Relaxed structures from a DFT study of Sc5Cl8 (C2/m)

They can include metastable forms and reference structures, such as a clean host or a free molecule. Learned potentials proposed many of the starting structures, and made any amorphous part.

A crystal (Sc5Cl8), relaxed in rev-vdW-DF2:
{"group": "C2/m", "cell": {"a": 18.312, "b": 3.55, "c": 13.054, "beta": 133.9}, "sites": [["Cl", "4i", 0.0251, 0.5, 0.8902], ["Cl", "4i", 0.1201, 0, 0.4228], ["Cl", "4i", 0.1439, 0, 0.8174], ["Cl", "4i", 0.1918, 0, 0.2219], ["Sc", "2a", 0, 0, 0], ["Sc", "4i", 0.0079, 0.5, 0.6306], ["Sc", "4i", 0.1653, 0, 0.6502]]}
